Relaxed point defects in Li2MgZnN2 (P-4m2)

Each is one defect in a periodic cell, named by the atoms that it adds and removes. Nearby atoms may have rearranged, and its site needn't be the most stable one. Unless it was free, the lattice is the bulk crystal's, which may come from another functional.

N in place of one Mg atom (Li32Mg15N33Zn16, charge +2, atomic moments summing to 0.8 μB), loosely relaxed in r2SCAN:
96
Lattice="-6.9469 -6.9469 0 6.9469 -6.9469 0 0 -6.9469 9.7958" pbc="T T T"
Li -3.475 -10.407 0.007
Li -0.302 -10.134 0.007
Li 3.513 -6.998 0.014
Li -0.005 -6.949 0.002
Li -4.215 -6.207 0.008
Mg -1.729 -5.263 0.012
Li 0.034 -3.501 0
N 1.188 -11.643 0.057
Li -3.536 -3.616 0.063
Mg 1.714 -8.628 0.151
N 0.162 -11.883 0.819
N 3.479 -8.701 1.22
N -0.074 -8.616 1.219
N 0.041 -5.222 1.207
N 3.557 -5.238 1.185
N 0.021 -1.74 1.195
N -3.512 -8.742 1.267
N -3.336 -5.179 1.343
Li 1.761 -12.139 2.253
Li -1.624 -12.154 2.423
Zn -3.433 -10.483 2.42
Li -5.089 -8.772 2.441
Li 5.158 -8.751 2.431
Li -1.802 -8.66 2.433
Zn -3.439 -6.943 2.386
Zn 0.042 -3.493 2.434
Zn 3.519 -10.458 2.492
Li 1.906 -8.624 2.541
Zn 0.02 -6.941 2.472
Zn 3.536 -6.905 2.465
Li -1.664 -5.213 2.466
Li 1.751 -5.229 2.487
Zn 0.05 -14.248 2.645
Zn 0.043 -10.104 2.602
N -1.68 -10.449 3.649
N -1.671 -13.904 3.669
N 1.744 -13.934 3.666
N -5.177 -10.462 3.683
N 1.739 -10.403 3.664
N 5.251 -10.421 3.69
N -1.718 -6.969 3.694
N 1.781 -6.941 3.706
Mg 1.756 -12.177 4.825
Li -3.467 -10.452 4.806
Li 0.037 -3.512 4.835
Li -3.444 -13.91 4.946
Mg -1.69 -12.171 4.885
Li 3.484 -10.419 4.916
Mg -5.193 -8.731 4.882
Mg -1.707 -8.708 4.884
Mg 1.749 -8.672 4.924
Mg 5.236 -8.71 4.897
Li -3.451 -6.971 4.874
Li 0.005 -6.953 4.894
Mg -1.745 -5.219 4.86
Li 0.039 -13.895 4.998
Mg -5.187 -12.173 4.963
Li 0.045 -10.452 4.972
N 0.035 -15.681 6.13
N -3.429 -12.155 6.116
N 0.04 -12.187 6.097
N 3.472 -12.196 6.078
N -3.465 -8.741 6.113
N 0.001 -8.72 6.092
N 3.497 -8.697 6.09
N -0.015 -5.204 6.123
Zn -3.118 -10.462 7.148
Zn -0.308 -17.398 7.196
Li 5.167 -12.31 7.246
Li 1.747 -15.671 7.324
Zn 3.453 -13.94 7.345
Li -1.653 -12.272 7.339
Li 1.761 -12.167 7.301
Zn 3.47 -10.437 7.325
Li 1.742 -8.752 7.328
Zn 0.044 -6.991 7.307
Li -1.762 -15.559 7.351
Zn -3.483 -13.922 7.42
Zn 0.056 -13.923 7.378
Zn 0.02 -10.461 7.36
Li -1.663 -8.627 7.356
Li -5.235 -12.178 7.561
N -5.244 -14.028 8.451
N -1.679 -13.856 8.516
N -1.804 -17.294 8.566
N 1.765 -13.986 8.597
N 5.229 -13.902 8.561
N 1.749 -10.466 8.575
N -1.734 -10.443 8.592
N 1.454 -17.604 9.06
Mg 5.128 -12.139 9.627
Li -6.806 -13.824 9.741
Mg -5.161 -15.638 9.771
Mg -1.967 -15.401 9.791
Mg 1.77 -12.191 9.79
Mg -1.723 -8.697 9.79

N in place of one Mg atom (Li32Mg15N33Zn16, charge -2, atomic moments summing to 0.7 μB), loosely relaxed in r2SCAN:
96
Lattice="-6.9469 -6.9469 0 6.9469 -6.9469 0 0 -6.9469 9.7958" pbc="T T T"
Li -3.377 -10.477 0.021
Li 3.569 -6.89 0.02
Mg 1.775 -5.21 -0.001
Li 2.499 -11.034 0.2
Li -4.448 -6.332 0.199
N 0.651 -12.157 0.376
N -3.476 -8.733 1.242
N 0.016 -8.675 1.178
N 3.472 -8.634 1.242
N 0.029 -5.21 1.19
N 3.502 -5.21 1.206
N 0.016 -1.746 1.177
N -3.332 -5.21 1.343
N -0.194 -12.158 1.514
Li 1.713 -12.157 2.218
Zn 3.549 -10.429 2.4
Li -5.164 -8.665 2.404
Li -1.751 -8.694 2.418
Li 1.785 -8.704 2.404
Li 5.197 -8.672 2.418
Zn 0.033 -6.959 2.41
Zn -3.4 -6.939 2.4
Li -1.654 -5.211 2.428
Zn 0.032 -3.461 2.409
Zn -0.011 -13.995 2.534
Li -1.823 -12.157 2.46
Zn -3.494 -10.428 2.481
Zn -0.013 -10.32 2.534
Zn 3.454 -6.94 2.481
Li 1.734 -5.21 2.55
N 1.761 -13.919 3.641
N 1.761 -10.395 3.64
N -1.728 -13.903 3.691
N -5.19 -10.449 3.718
N -1.729 -10.411 3.692
N 5.26 -10.413 3.666
N -1.687 -6.955 3.665
N 1.757 -6.918 3.717
Mg 1.774 -12.157 4.791
Li 0.033 -6.921 4.827
Li 0.034 -3.5 4.827
Li 0.05 -13.899 4.931
Mg -1.675 -12.157 4.878
Li 0.049 -10.415 4.93
Li 3.496 -10.412 4.872
Mg -5.167 -8.696 4.857
Mg -1.706 -8.671 4.871
Mg 1.78 -8.672 4.857
Mg 5.241 -8.695 4.87
Li -3.451 -6.955 4.872
Mg -1.723 -5.21 4.869
Li -3.406 -13.895 4.98
Li -3.406 -10.419 4.981
Mg -5.16 -12.157 5.105
N 0.03 -15.593 6.036
N 0.073 -12.157 6.044
N 3.498 -12.157 6.048
N 0.03 -8.721 6.036
N -3.35 -12.157 6.106
N -3.433 -8.652 6.054
N 3.513 -8.715 6.054
N -0.035 -5.211 6.107
Zn 0.037 -17.283 7.24
Zn 0.037 -7.032 7.242
Li -1.744 -15.556 7.308
Li 1.813 -15.571 7.271
Zn 0.054 -13.874 7.329
Zn 3.539 -13.894 7.321
Li -1.663 -12.157 7.31
Li 1.807 -12.158 7.295
Li 5.277 -12.158 7.32
Zn 0.057 -10.442 7.328
Zn 3.539 -10.422 7.322
Li -1.742 -8.758 7.308
Li 1.813 -8.743 7.271
Zn -3.514 -13.781 7.466
Zn -3.513 -10.531 7.466
Li -5.678 -12.156 8.248
N 1.714 -17.143 8.433
N -5.232 -14.117 8.432
N -1.655 -13.86 8.508
N 1.787 -13.84 8.545
N -1.653 -10.455 8.506
N 1.788 -10.474 8.546
N -1.718 -17.332 8.567
N 5.229 -13.928 8.568
Li 0.083 -17.259 9.645
Li 0.083 -7.055 9.646
Mg 1.822 -15.546 9.73
Mg 1.821 -8.766 9.73
Mg -1.598 -19.104 9.764
Mg -1.825 -15.512 9.76
Li 0.001 -13.85 9.755
Mg -1.827 -12.157 9.761
Li 0.002 -10.464 9.753
Mg -1.825 -8.803 9.758

N in place of one Zn atom (Li32Mg16N33Zn15, charge +1), loosely relaxed in r2SCAN:
96
Lattice="-6.9469 -6.9469 0 6.9469 -6.9469 0 0 -6.9469 9.7958" pbc="T T T"
Mg -1.759 -8.67 0
Li -0.001 -6.947 0.014
N -0.035 -11.978 1.166
N -3.509 -8.671 1.181
N 3.482 -8.67 1.17
N -0.003 -8.65 1.195
N -3.507 -5.223 1.181
N -0.003 -5.244 1.195
N 3.483 -5.223 1.171
N -0.035 -1.917 1.166
Li 0.027 -13.895 1.259
Zn 3.15 -6.946 2.163
Li -1.754 -12 2.323
Li 5.191 -8.84 2.323
Zn 3.39 -10.517 2.431
Zn -0.012 -10.375 2.415
Zn -3.557 -10.325 2.43
Li 1.703 -8.756 2.437
Li -1.755 -8.659 2.429
Zn -3.516 -6.947 2.426
Li -1.755 -5.236 2.428
Li 1.701 -5.137 2.437
Zn -0.014 -3.52 2.415
Li 1.535 -12.274 2.46
Li -5.413 -8.569 2.461
Zn -0.005 -6.946 2.455
N -0.75 -13.895 3.005
N 1.798 -13.894 3.74
N -5.219 -10.429 3.675
N -1.753 -10.42 3.662
N 1.726 -10.411 3.675
N 5.194 -10.421 3.661
N -1.725 -6.947 3.67
N 1.788 -6.947 3.656
N -1.615 -13.895 3.806
Li -3.466 -13.894 4.9
Mg 1.782 -12.144 4.88
Li -6.865 -10.455 4.869
Li -3.5 -10.408 4.869
Li 0.081 -10.386 4.87
Li 3.446 -10.434 4.867
Mg -5.166 -8.696 4.88
Mg -1.718 -8.691 4.866
Mg 1.749 -8.67 4.874
Li -3.422 -6.948 4.892
Mg -1.718 -5.204 4.865
Mg 1.749 -5.224 4.875
Li 0.164 -13.895 4.954
Mg -1.709 -11.94 5.038
Mg 5.238 -8.902 5.038
Li -0.01 -6.946 5.036
N 0.026 -15.623 6.078
N -3.453 -12.169 6.06
N 0.027 -12.165 6.077
N 3.492 -12.137 6.069
N -3.456 -8.702 6.07
N 0.019 -8.689 6.084
N 3.494 -8.672 6.059
N 0.018 -5.202 6.085
Zn 0.012 -17.399 7.332
Li 1.741 -15.648 7.324
Zn -3.433 -13.893 7.337
Zn 3.458 -13.894 7.274
Li -5.182 -12.168 7.31
Li 5.212 -12.184 7.275
Li 1.741 -12.14 7.323
Zn -3.445 -10.411 7.335
Zn 0.012 -10.385 7.329
Zn 3.5 -10.431 7.336
Li -1.735 -8.656 7.273
Li 1.766 -8.671 7.309
Li -1.705 -15.617 7.398
Zn 0.021 -13.895 7.367
Li -1.701 -12.171 7.397
Zn 0.025 -6.946 7.553
N -1.733 -17.35 8.549
N 1.749 -17.369 8.55
N -5.131 -13.894 8.531
N 1.743 -13.894 8.545
N 5.154 -13.895 8.489
N -1.732 -10.438 8.548
N 1.747 -10.419 8.548
N -1.72 -13.894 8.571
Li 3.51 -13.895 9.634
Mg 5.284 -12.196 9.696
Mg -1.663 -8.647 9.697
Mg 1.664 -19.128 9.752
Li -0.021 -17.303 9.769
Mg 1.732 -15.624 9.759
Li -3.509 -13.895 9.783
Mg -1.758 -12.17 9.794
Mg 1.732 -12.163 9.759
Li -0.021 -10.486 9.769
Li -3.467 -10.416 9.782
Li 3.48 -10.425 9.782
Mg 1.664 -8.661 9.752

N in place of one Zn atom (Li32Mg16N33Zn15, charge -1, atomic moments summing to 1.4 μB), loosely relaxed in r2SCAN:
96
Lattice="-6.9469 -6.9469 0 6.9469 -6.9469 0 0 -6.9469 9.7958" pbc="T T T"
Li -3.454 -10.447 0.036
Li 3.504 -10.406 0.042
Mg -1.753 -8.674 0.026
Mg 1.776 -8.659 0.017
Li 3.519 -6.966 0.044
Mg -1.738 -5.245 0.025
Mg 1.752 -5.24 0.023
Mg 5.195 -5.223 0.001
Mg 1.747 -1.814 0.048
Li -3.5 -6.986 0.058
Li 0.003 -3.532 0.056
Mg -1.72 -1.792 0.05
Li 0.028 -0.219 0.117
N 0.152 -11.643 1.105
N -3.458 -8.7 1.23
N 3.47 -8.704 1.231
N 0.008 -8.64 1.212
N -3.478 -5.213 1.22
N 0.005 -5.245 1.219
N 3.49 -5.214 1.23
N 0.01 -1.872 1.212
N -0.212 -12.82 1.515
Zn 0.004 -6.938 2.448
Li 1.698 -12.227 2.507
Zn -3.487 -10.408 2.487
Zn 3.468 -10.441 2.499
Li 5.212 -8.663 2.483
Li -5.23 -8.623 2.466
Li -1.794 -8.623 2.469
Li 1.788 -8.647 2.468
Zn 3.46 -6.969 2.505
Zn -3.476 -6.926 2.504
Li -1.712 -5.207 2.478
Li 1.735 -5.212 2.468
Zn 0.009 -3.462 2.466
Li -1.824 -12.245 2.586
Zn -0.008 -10.173 2.615
Li -0.037 -14.099 2.938
N -1.896 -13.934 3.738
N 1.855 -13.91 3.7
N -1.715 -10.45 3.724
N -5.205 -10.427 3.722
N 1.713 -10.441 3.73
N 5.205 -10.433 3.726
N -1.712 -6.958 3.714
N 1.705 -6.963 3.715
Li 0.004 -17.37 4.912
Mg -1.686 -15.566 4.942
Mg 1.676 -15.554 4.924
Mg 1.651 -12.293 4.943
Mg -5.201 -12.165 4.907
Mg 5.206 -12.166 4.921
Li -3.453 -10.446 4.935
Li 3.458 -10.448 4.944
Mg -1.729 -8.7 4.934
Mg 1.73 -8.701 4.939
Li -3.45 -6.965 4.918
Li 0.002 -6.954 4.93
Li 3.444 -6.969 4.933
Mg -1.649 -12.312 4.965
Li 0 -10.463 5.02
N -3.469 -12.18 6.145
N 3.47 -12.18 6.142
N -3.467 -8.696 6.137
N 0.005 -5.244 6.133
N 0 -15.724 6.183
N 0.003 -12.099 6.217
N 0 -8.688 6.16
N 3.466 -8.707 6.16
Zn 0.006 -13.915 7.165
Zn 0.005 -17.421 7.335
Li -5.194 -12.191 7.318
Li -1.714 -15.673 7.389
Li 1.729 -15.671 7.373
Zn -3.439 -13.916 7.379
Zn 3.446 -13.914 7.369
Li 1.73 -12.151 7.39
Li 5.199 -12.193 7.362
Li -1.72 -12.15 7.4
Zn -3.462 -10.432 7.363
Zn 0.004 -10.413 7.429
Zn 3.473 -10.442 7.371
Li -1.745 -8.686 7.388
Li 1.753 -8.69 7.391
Zn 0 -6.963 7.411
N -1.727 -17.387 8.621
N 1.763 -17.353 8.584
N -1.743 -13.914 8.598
N 1.751 -13.905 8.594
N 5.228 -13.913 8.639
N -1.749 -10.443 8.623
N 1.763 -10.448 8.619
N -5.222 -13.91 8.651
Li 0.026 -17.191 9.694
Li 0.005 -13.905 9.715
Mg -5.102 -12.126 9.714

N in place of one Zn atom (Li32Mg16N33Zn15, charge -3), relaxed in r2SCAN:
96
Lattice="-6.9469 -6.9469 0 6.9469 -6.9469 0 0 -6.9469 9.7958" pbc="T T T"
Li 0 -10.259 0.046
Mg -1.766 -8.594 0.04
Mg 1.769 -8.595 0.039
Li -0.003 -3.566 0.008
Mg 1.795 -11.951 0.056
Mg -1.793 -11.949 0.058
Li -3.608 -10.259 0.059
Li 3.614 -10.259 0.062
Mg -5.382 -8.531 0.108
Mg 5.384 -8.528 0.11
Li -3.542 -6.896 0.064
Li 3.545 -6.893 0.061
N 0 -11.897 1.067
N -3.493 -8.641 1.227
N 0.001 -8.596 1.194
N 3.494 -8.64 1.228
N -3.429 -5.193 1.206
N 0.001 -5.247 1.208
N 3.43 -5.191 1.205
N -0.001 -2.25 1.27
N 0.004 -14.612 1.419
Li -1.181 -13.163 2.106
Li 1.19 -13.168 2.102
Zn 0.003 -6.924 2.4
Zn 0.002 -10.6 2.524
Zn 3.312 -10.555 2.509
Zn -3.311 -10.548 2.508
Li -5.205 -8.765 2.479
Li 5.206 -8.77 2.483
Li -1.652 -8.7 2.496
Li 1.665 -8.701 2.495
Zn -3.456 -6.972 2.542
Zn 3.461 -6.971 2.538
Li -1.776 -5.217 2.459
Li 1.785 -5.216 2.46
Zn 0.002 -3.641 2.619
Li 0.001 -14.367 3.479
N -1.703 -6.914 3.729
N 1.707 -6.915 3.729
N -1.891 -13.967 3.786
N 1.895 -13.966 3.786
N -5.17 -10.439 3.777
N 5.172 -10.437 3.779
N -1.704 -10.341 3.771
N 1.706 -10.342 3.772
Mg -1.648 -12.214 4.796
Mg 1.649 -12.217 4.794
Mg -5.195 -12.136 4.945
Mg 5.196 -12.136 4.945
Li 0.001 -6.906 4.869
Li 0.002 -17.345 5.009
Mg -1.756 -15.602 4.984
Mg 1.759 -15.6 4.983
Li -3.469 -13.86 4.976
Li 3.468 -13.858 4.98
Li -3.423 -10.429 4.959
Li 0.002 -10.363 4.965
Li 3.423 -10.429 4.959
Mg -1.737 -8.628 4.956
Mg 1.738 -8.629 4.956
N -3.454 -12.114 6.136
N 3.456 -12.12 6.136
N 0.001 -12.038 6.134
N 0.003 -15.667 6.16
N -3.447 -8.644 6.178
N 0 -8.608 6.153
N 3.449 -8.646 6.176
N 0.001 -5.169 6.151
Zn 0.005 -13.842 7.095
Li -1.711 -12.09 7.298
Li 1.722 -12.087 7.298
Zn 0.003 -6.893 7.344
Zn 0.002 -17.315 7.417
Li -1.737 -15.573 7.409
Li 1.749 -15.577 7.409
Zn -3.464 -13.817 7.396
Zn 3.467 -13.817 7.399
Li -5.202 -12.097 7.396
Li 5.213 -12.098 7.398
Zn -3.448 -10.371 7.387
Zn 3.456 -10.37 7.385
Zn 0.002 -10.339 7.387
Li -1.76 -8.613 7.426
Li 1.769 -8.615 7.425
N -1.772 -17.255 8.593
N 1.775 -17.257 8.592
N -5.205 -13.784 8.594
N -1.738 -13.842 8.565
N 1.739 -13.841 8.567
N 5.209 -13.78 8.597
N -1.722 -10.351 8.608
N 1.724 -10.349 8.605
Li 0.001 -20.44 9.717
Li 0.001 -13.865 9.662
Mg -1.741 -12.14 9.784
Mg 1.741 -12.136 9.784

N in place of one Zn atom (Li32Mg16N33Zn15, charge -5), loosely relaxed in r2SCAN:
96
Lattice="-6.9469 -6.9469 0 6.9469 -6.9469 0 0 -6.9469 9.7958" pbc="T T T"
Mg -1.715 -12.096 0.028
Mg 1.699 -12.093 0.02
Li 3.47 -3.474 -0.001
Mg -1.715 -1.799 0.024
Mg 1.699 -1.802 0.015
Li -3.58 -6.948 0.122
Li 3.551 -6.947 0.102
Li 0.009 -13.9 0.654
N -0.009 -11.763 0.947
N -0.007 -2.145 0.933
N -3.441 -8.689 1.179
N 3.419 -8.691 1.17
N -0.007 -8.598 1.165
N -0.005 -5.298 1.163
N -3.438 -5.203 1.178
N 3.42 -5.202 1.171
Zn 0.008 -3.469 2.342
N 0.048 -13.915 2.44
Li -1.239 -12.64 2.447
Li 1.315 -12.61 2.444
Zn -0.004 -10.432 2.354
Li 1.732 -8.677 2.448
Li -5.611 -8.261 2.442
Li 5.698 -8.242 2.447
Zn 0.002 -6.946 2.444
Li -1.724 -5.208 2.449
Li 1.74 -5.222 2.447
Zn -3.468 -10.424 2.45
Zn 3.472 -10.415 2.452
Li -1.728 -8.679 2.451
Zn 3.499 -6.951 2.538
Zn -3.469 -6.938 2.567
N -5.201 -10.458 3.716
N 5.204 -10.459 3.719
N -1.743 -10.367 3.723
N 1.745 -10.371 3.72
N -1.645 -6.941 3.736
N 1.657 -6.943 3.73
N -2.115 -13.89 3.944
N 2.155 -13.887 3.97
Li 0.01 -13.895 4.219
Li 0.004 -17.271 4.788
Li 0.004 -10.5 4.797
Mg -1.795 -12.18 4.868
Mg 1.801 -12.181 4.875
Li -3.47 -10.414 4.909
Li 3.475 -10.415 4.91
Mg -1.703 -8.687 4.917
Mg 1.708 -8.688 4.912
Mg 5.151 -8.651 4.873
Mg -5.145 -8.646 4.876
Mg -1.703 -5.193 4.916
Mg 1.707 -5.195 4.91
Li 0.004 -6.942 4.988
Li 3.339 -6.941 5.035
Li -3.32 -6.939 5.062
N 0.002 -15.668 6.076
N 0.001 -12.112 6.076
N -3.524 -12.133 6.154
N 3.529 -12.129 6.164
N -3.42 -8.704 6.163
N 0.001 -8.66 6.159
N 3.425 -8.702 6.157
N 0.001 -5.227 6.159
Zn 0.001 -13.89 7.117
Zn -0.002 -17.372 7.28
Li -1.731 -15.632 7.327
Li 1.738 -15.637 7.327
Li -1.735 -12.152 7.321
Li 1.74 -12.146 7.325
Zn -3.476 -10.422 7.347
Zn -0.002 -10.411 7.277
Zn 3.475 -10.415 7.35
Zn -3.467 -13.893 7.412
Zn 3.462 -13.892 7.416
Li -5.205 -12.158 7.365
Li 5.205 -12.151 7.374
Li -1.745 -8.686 7.373
Li 1.743 -8.681 7.364
Zn -0.007 -6.946 7.565
N -1.762 -17.312 8.534
N 1.753 -17.317 8.532
N -1.719 -13.893 8.527
N 1.712 -13.893 8.528
N -1.766 -10.475 8.529
N 1.755 -10.471 8.528
N -5.177 -13.893 8.61
N 5.165 -13.893 8.614
Li -0.012 -10.57 9.637
Li -0.012 -17.224 9.65
Li -0.005 -13.894 9.695
Li 3.469 -17.366 9.795
Mg -1.756 -15.594 9.781
Mg 1.738 -15.6 9.778
Mg -1.757 -12.193 9.778
Mg 1.741 -12.187 9.776

N in place of one Zn atom (Li32Mg16N33Zn15, charge -2, atomic moments summing to 0.7 μB), loosely relaxed in r2SCAN:
96
Lattice="-6.9469 -6.9469 0 6.9469 -6.9469 0 0 -6.9469 9.7958" pbc="T T T"
Li -3.425 -10.479 0.024
Li 3.494 -10.417 0.041
Mg -1.763 -8.666 0.021
Mg 1.778 -8.653 0.021
Li 3.548 -6.93 0.042
Mg -1.74 -5.245 0.023
Mg 1.754 -5.238 0.022
Li -0.001 -3.536 0.047
Mg -1.721 -1.788 0.048
Mg -1.63 -12.172 0.073
Li -3.524 -6.962 0.068
Mg 1.751 -1.823 0.051
Li 0.023 -0.221 0.178
N 0.113 -11.578 1.075
N -3.458 -8.699 1.23
N 3.469 -8.705 1.231
N 0.003 -8.601 1.203
N -3.474 -5.22 1.213
N 0.006 -5.243 1.215
N 3.487 -5.211 1.226
N 0.012 -1.902 1.206
N -0.2 -12.856 1.529
Zn 0.003 -6.931 2.448
Li 1.512 -12.288 2.453
Zn 3.424 -10.479 2.503
Zn -3.464 -10.424 2.479
Li 5.209 -8.667 2.48
Li -5.221 -8.63 2.474
Li -1.785 -8.622 2.465
Li 1.788 -8.639 2.474
Zn 3.472 -6.957 2.5
Zn -3.495 -6.899 2.516
Li -1.716 -5.203 2.48
Li 1.741 -5.21 2.472
Zn 0.008 -3.47 2.466
Li -1.759 -12.272 2.556
Zn 0.015 -10.205 2.553
Li -0.016 -14.084 2.937
N -1.899 -13.944 3.749
N 1.874 -13.937 3.737
N -5.202 -10.437 3.726
N -1.707 -10.447 3.725
N 5.203 -10.44 3.731
N -1.708 -6.955 3.72
N 1.706 -6.959 3.721
N 1.718 -10.431 3.754
Mg -1.687 -15.573 4.939
Mg 1.684 -15.57 4.932
Mg -1.649 -12.306 4.95
Mg 1.669 -12.29 4.925
Mg -5.201 -12.167 4.916
Mg 5.204 -12.169 4.933
Li -6.943 -10.431 4.912
Li -3.448 -10.45 4.931
Li 3.452 -10.444 4.946
Mg -1.723 -8.704 4.928
Mg 1.73 -8.697 4.942
Li -3.449 -6.978 4.929
Li 0 -6.951 4.936
Li 3.448 -6.971 4.935
Li 0.012 -10.463 4.985
N -3.467 -12.18 6.146
N 3.471 -12.178 6.144
N -3.459 -8.703 6.139
N 0.007 -5.243 6.139
N 0.001 -15.725 6.179
N 0.007 -12.101 6.202
N 0.002 -8.684 6.159
N 3.463 -8.697 6.159
Zn 0.012 -13.913 7.155
Zn -0.005 -17.42 7.34
Li -5.192 -12.182 7.348
Li -1.715 -15.664 7.385
Li 1.73 -15.67 7.377
Zn -3.445 -13.912 7.385
Zn 3.458 -13.916 7.372
Li -1.72 -12.151 7.389
Li 5.183 -12.186 7.399
Li 1.741 -12.149 7.377
Zn -3.461 -10.429 7.363
Zn 0.007 -10.415 7.412
Zn 3.479 -10.429 7.371
Li -1.739 -8.686 7.384
Li 1.748 -8.685 7.393
Zn -0.005 -6.956 7.432
N -1.748 -17.373 8.594
N 1.77 -17.345 8.575
N -1.742 -13.905 8.59
N 1.75 -13.901 8.585
N 5.218 -13.916 8.621
N 1.759 -10.451 8.61
N -1.746 -10.446 8.617
N -5.221 -13.904 8.657
Li 0.007 -17.174 9.684
Li 0.005 -13.904 9.712
Mg -5.175 -12.103 9.769

Li in place of one N atom (Li33Mg16N31Zn16, charge +4), loosely relaxed in r2SCAN:
96
Lattice="-6.9469 -6.9469 0 6.9469 -6.9469 0 0 -6.9469 9.7958" pbc="T T T"
Li -3.525 -10.365 0.014
Li 3.527 -10.368 0.012
Li -3.419 -7 0.01
Li 3.423 -7.002 0.013
Li 0.006 -6.947 0.01
Li 0.005 -3.474 0.012
N -3.473 -8.683 1.189
N 0 -8.679 1.157
N 3.474 -8.684 1.189
N -3.489 -5.209 1.185
N -0.001 -5.21 1.201
N 3.488 -5.209 1.188
N 0 -1.74 1.157
Zn -3.471 -10.397 2.435
Zn 3.474 -10.398 2.432
Li -5.132 -8.776 2.373
Li 5.139 -8.776 2.372
Li -1.809 -8.589 2.371
Li 1.816 -8.587 2.372
Zn -3.473 -6.967 2.431
Zn 3.475 -6.969 2.434
Zn 0 -6.896 2.447
Li -1.76 -5.208 2.411
Li 1.767 -5.209 2.412
Li -1.967 -12.157 2.476
Li 1.969 -12.157 2.48
Zn 0 -3.522 2.451
Zn 0.001 -14.296 2.575
Zn 0.001 -10.016 2.576
N -1.656 -13.81 3.633
N 1.659 -13.811 3.632
Li -0.003 -12.151 3.637
N -1.654 -10.504 3.633
N 1.658 -10.504 3.631
N -5.193 -10.403 3.641
N 5.195 -10.404 3.64
N -1.752 -6.963 3.638
N 1.753 -6.963 3.64
Mg -1.716 -5.21 4.83
Mg 1.716 -5.209 4.832
Li -3.542 -10.403 4.911
Li 3.543 -10.404 4.91
Mg -5.22 -8.665 4.86
Mg -1.728 -8.701 4.859
Mg 1.728 -8.702 4.859
Mg 5.218 -8.667 4.859
Li -3.404 -6.964 4.909
Li 0.001 -6.96 4.864
Li 3.404 -6.966 4.91
Li 0 -3.458 4.867
Li -0.002 -13.909 5.05
Mg -1.836 -12.157 5.001
Mg 1.835 -12.157 5.002
Li -0.001 -10.403 5.053
N -0.002 -5.21 6.039
N -0.001 -15.619 6.076
N -3.53 -12.158 6.102
N -0.002 -12.156 6.05
N 3.53 -12.157 6.103
N -3.475 -8.68 6.065
N 0 -8.693 6.075
N 3.473 -8.688 6.065
Zn 0.002 -17.358 7.246
Li -5.253 -12.158 7.211
Li 5.258 -12.158 7.213
Zn 0.003 -6.956 7.243
Li -1.728 -15.619 7.299
Li 1.737 -15.618 7.299
Zn -3.47 -13.896 7.327
Zn 3.472 -13.895 7.329
Zn -3.47 -10.42 7.328
Zn 3.472 -10.42 7.331
Li -1.729 -8.696 7.297
Li 1.738 -8.697 7.298
Zn 0.001 -13.896 7.389
Li -1.735 -12.157 7.382
Li 1.74 -12.157 7.385
Zn 0.001 -10.416 7.391
N -1.712 -17.367 8.553
N 1.709 -17.367 8.552
N -5.237 -13.895 8.551
N -1.744 -13.893 8.567
N 1.743 -13.892 8.569
N 5.235 -13.897 8.551
N -1.745 -10.422 8.568
N 1.743 -10.422 8.57
Mg -4.938 -12.158 9.542
Mg 4.933 -12.159 9.541
Li 0.001 -17.234 9.615
Li 0.001 -7.081 9.613
Mg -1.748 -15.632 9.746
Mg 1.75 -15.633 9.747
Mg -1.748 -8.684 9.747
Mg 1.75 -8.682 9.747
Mg -1.72 -12.157 9.775
Mg 1.723 -12.158 9.778

Li in place of one N atom (Li33Mg16N31Zn16, charge -2, atomic moments summing to 0.9 μB), loosely relaxed in r2SCAN:
96
Lattice="-6.9469 -6.9469 0 6.9469 -6.9469 0 0 -6.9469 9.7958" pbc="T T T"
Li -3.361 -10.495 0.026
Mg 5.188 -8.701 0.006
Mg -1.754 -8.626 0.029
Li -3.563 -6.916 0.045
Li 3.606 -6.817 0.008
Mg -1.738 -5.246 0.024
Mg 1.754 -5.205 0.009
Li -3.517 -3.526 0.003
Li -0.025 -3.5 0.001
Mg 1.77 -1.813 0.011
Mg -1.454 -12.08 0.157
N 0.052 -8.484 1.094
N -3.475 -8.727 1.209
N 3.501 -8.662 1.219
N -3.439 -5.287 1.2
N 0.005 -5.197 1.19
N 3.457 -5.2 1.227
N -0.01 -1.833 1.17
Zn 0.567 -10.456 1.597
Zn -0.249 -13.763 2.161
Zn 3.294 -10.445 2.409
Li -1.391 -9.169 2.426
Zn -0.094 -6.912 2.391
Zn -0.008 -3.497 2.401
Li 1.904 -12.41 2.457
Zn -3.555 -10.339 2.498
Li 5.173 -8.752 2.471
Li 1.674 -8.576 2.452
Li -5.352 -8.537 2.461
Zn -3.318 -7.137 2.497
Zn 3.467 -6.983 2.453
Li -1.819 -5.17 2.483
Li 1.732 -5.239 2.453
Li -2.031 -12.1 2.579
Li -0.133 -11.474 3.352
N -5.249 -10.432 3.695
N 5.175 -10.434 3.687
N 1.712 -6.963 3.693
N -1.7 -6.947 3.732
N -1.834 -13.927 3.757
N 1.849 -13.928 3.759
N 1.682 -10.469 3.796
N -1.836 -10.51 3.873
Li 0.012 -13.948 4.694
Li -0.009 -3.45 4.77
Mg 5.213 -12.152 4.933
Li 3.464 -10.442 4.893
Mg -5.171 -8.694 4.898
Mg -1.772 -8.707 4.888
Mg 1.713 -8.715 4.908
Mg 5.168 -8.698 4.911
Li -0.01 -6.968 4.856
Li 3.407 -6.991 4.918
Li -3.435 -6.946 4.938
Mg 1.722 -5.228 4.892
Mg -1.819 -12.233 5.024
Mg 1.775 -12.2 4.957
Li -3.487 -10.461 4.953
Li -0.045 -10.368 5.055
N -0.004 -15.623 6.045
N -0.011 -12.16 6.096
N 3.497 -12.157 6.139
N -3.464 -8.68 6.109
N -0.018 -8.679 6.127
N 3.447 -8.69 6.106
N 0.005 -5.228 6.06
N -3.532 -12.197 6.153
Zn 0.026 -17.396 7.143
Li 1.74 -15.6 7.318
Zn 0 -13.88 7.257
Zn -3.472 -10.394 7.334
Zn 3.48 -10.399 7.347
Li -1.728 -8.683 7.339
Zn -0.015 -6.917 7.313
Li -1.715 -15.624 7.361
Zn -3.482 -13.929 7.372
Zn 3.495 -13.899 7.361
Li -5.195 -12.163 7.351
Li -1.769 -12.159 7.416
Li 1.768 -12.151 7.376
Zn -0.005 -10.436 7.397
Li 1.718 -8.69 7.35
Li 5.204 -12.141 7.47
N 1.783 -17.289 8.427
N -1.755 -17.304 8.523
N 1.755 -13.855 8.541
N -5.187 -13.95 8.578
N -1.727 -13.881 8.553
N 5.213 -13.917 8.571
N -1.743 -10.447 8.592
N 1.732 -10.446 8.576
Li 0.015 -17.097 9.326
Li 0.034 -7.128 9.634
Li 0.035 -13.867 9.7
Mg 1.629 -19.047 9.769
Mg 1.83 -15.571 9.768
